Relaxed point defects in SrPd3Al2 (P6/mmm)

Each is one defect in a periodic cell, named by the atoms that it adds and removes. Nearby atoms may have rearranged, and its site needn't be the most stable one. Unless it was free, the lattice is the bulk crystal's, which may come from another functional.

One Sr vacancy (Al18Pd27Sr8), relaxed in r2SCAN:
53
Lattice="-8.5682 -4.9468 0 8.5682 -4.9468 0 0 0 11.7581" pbc="T T T"
Al 0 -6.871 0
Sr -2.856 -4.947 0
Sr 2.856 -4.947 0
Al -5.951 -3.436 0
Al 5.951 -3.436 0
Al 0 -3.023 0
Al -2.618 -1.511 0
Al 2.618 -1.511 0
Pd 0 -4.947 1.815
Pd -4.284 -2.473 1.815
Pd 4.284 -2.473 1.815
Pd -1.454 -7.375 2.017
Pd 1.454 -7.375 2.017
Pd -5.66 -4.947 2.017
Pd 5.66 -4.947 2.017
Pd -1.454 -2.518 2.017
Pd 1.454 -2.518 2.017
Sr 0 0 3.606
Al 0 -6.55 3.92
Sr -2.856 -4.947 3.928
Sr 2.856 -4.947 3.928
Al -5.672 -3.275 3.92
Al 0 -3.344 3.92
Al 5.672 -3.275 3.92
Al -2.896 -1.672 3.92
Al 2.896 -1.672 3.92
Pd -1.427 -7.423 5.879
Pd 1.427 -7.423 5.879
Pd -5.715 -4.947 5.879
Pd 0 -4.947 5.879
Pd 5.715 -4.947 5.879
Pd -4.284 -2.473 5.879
Pd -1.427 -2.471 5.879
Pd 1.427 -2.471 5.879
Pd 4.284 -2.473 5.879
Al 0 -6.55 7.838
Sr -2.856 -4.947 7.83
Sr 2.856 -4.947 7.83
Al -5.672 -3.275 7.838
Al 0 -3.344 7.838
Al 5.672 -3.275 7.838
Al -2.896 -1.672 7.838
Al 2.896 -1.672 7.838
Sr 0 0 8.152
Pd -1.454 -7.375 9.741
Pd 1.454 -7.375 9.741
Pd -5.66 -4.947 9.741
Pd 5.66 -4.947 9.741
Pd -1.454 -2.518 9.741
Pd 1.454 -2.518 9.741
Pd 0 -4.947 9.943
Pd -4.284 -2.473 9.943
Pd 4.284 -2.473 9.943

One Pd vacancy (Al18Pd26Sr9), relaxed in r2SCAN:
53
Lattice="-8.5682 -4.9468 0 8.5682 -4.9468 0 0 0 11.7581" pbc="T T T"
Sr 2.856 -4.947 0.005
Al 2.856 -8.234 0.053
Al 2.856 -1.659 0.053
Pd -1.428 -7.42 1.96
Pd 1.441 -7.394 1.96
Pd 4.271 -7.394 1.96
Pd -0.055 -4.947 1.96
Pd 5.768 -4.947 1.96
Pd -1.428 -2.473 1.96
Pd 1.441 -2.5 1.96
Pd 4.271 -2.5 1.96
Al -2.847 -8.238 3.925
Al 2.856 -8.234 3.866
Al -0.009 -6.602 3.925
Sr -2.844 -4.947 3.944
Sr 2.856 -4.947 3.914
Sr 8.556 -4.947 3.944
Al -0.009 -3.291 3.925
Al -2.847 -1.655 3.925
Al 2.856 -1.659 3.866
Pd -5.712 -4.947 5.755
Pd -4.287 -7.41 5.882
Pd -1.428 -7.42 5.9
Pd 1.431 -7.43 5.882
Pd 0.015 -4.947 5.876
Pd 5.697 -4.947 5.876
Pd -4.287 -2.484 5.882
Pd -1.428 -2.473 5.9
Pd 1.431 -2.463 5.882
Al 0.021 -6.598 7.839
Al 5.691 -6.598 7.839
Al -5.712 -6.52 7.839
Sr -2.834 -4.947 7.839
Sr 2.856 -4.947 7.839
Sr 8.547 -4.947 7.839
Al -5.712 -3.373 7.839
Al 0.021 -3.296 7.839
Al 5.691 -3.296 7.839
Pd -4.287 -7.41 9.795
Pd -1.428 -7.42 9.778
Pd 1.431 -7.43 9.795
Pd 0.015 -4.947 9.802
Pd 5.697 -4.947 9.802
Pd -4.287 -2.484 9.795
Pd -1.428 -2.473 9.778
Pd 1.431 -2.463 9.795
Pd -5.712 -4.947 9.923
Sr -2.844 -4.947 11.733
Sr 8.556 -4.947 11.733
Al -2.847 -8.238 11.753
Al -0.009 -6.602 11.753
Al -0.009 -3.291 11.753
Al -2.847 -1.655 11.753

One Al vacancy (Al17Pd27Sr9), relaxed in r2SCAN:
53
Lattice="-8.5682 -4.9468 0 8.5682 -4.9468 0 0 0 11.7581" pbc="T T T"
Sr 0 -9.664 0
Sr -2.657 -5.062 0
Sr 2.657 -5.062 0
Al -5.591 -3.368 0
Al 5.591 -3.368 0
Al 0 -3.158 0
Al -2.856 -1.649 0
Al 2.856 -1.649 0
Pd -1.432 -7.422 1.929
Pd 1.432 -7.422 1.929
Pd 0 -4.943 1.929
Pd -5.698 -4.954 1.969
Pd 5.698 -4.954 1.969
Pd -4.271 -2.482 1.969
Pd -1.427 -2.457 1.969
Pd 1.427 -2.457 1.969
Pd 4.271 -2.482 1.969
Al -2.821 -8.224 3.899
Al 2.821 -8.224 3.899
Al 0 -6.596 3.883
Sr -2.869 -4.939 3.908
Sr 2.869 -4.939 3.908
Al 0 -3.339 3.899
Al -2.856 -1.649 3.933
Al 2.856 -1.649 3.933
Sr 0 -0.015 3.908
Pd -4.268 -7.411 5.879
Pd -1.42 -7.416 5.879
Pd 1.42 -7.416 5.879
Pd 4.268 -7.411 5.879
Pd 0 -4.956 5.879
Pd -5.728 -4.937 5.879
Pd 5.728 -4.937 5.879
Pd -1.428 -2.492 5.879
Pd 1.428 -2.492 5.879
Sr -2.869 -4.939 7.85
Sr 2.869 -4.939 7.85
Al -2.856 -1.649 7.825
Al 2.856 -1.649 7.825
Sr 0 -0.015 7.85
Al -2.821 -8.224 7.859
Al 2.821 -8.224 7.859
Al 0 -6.596 7.875
Al 0 -3.339 7.859
Pd -1.432 -7.422 9.829
Pd 1.432 -7.422 9.829
Pd -5.698 -4.954 9.789
Pd 5.698 -4.954 9.789
Pd 0 -4.943 9.829
Pd -4.271 -2.482 9.789
Pd -1.427 -2.457 9.789
Pd 1.427 -2.457 9.789
Pd 4.271 -2.482 9.789
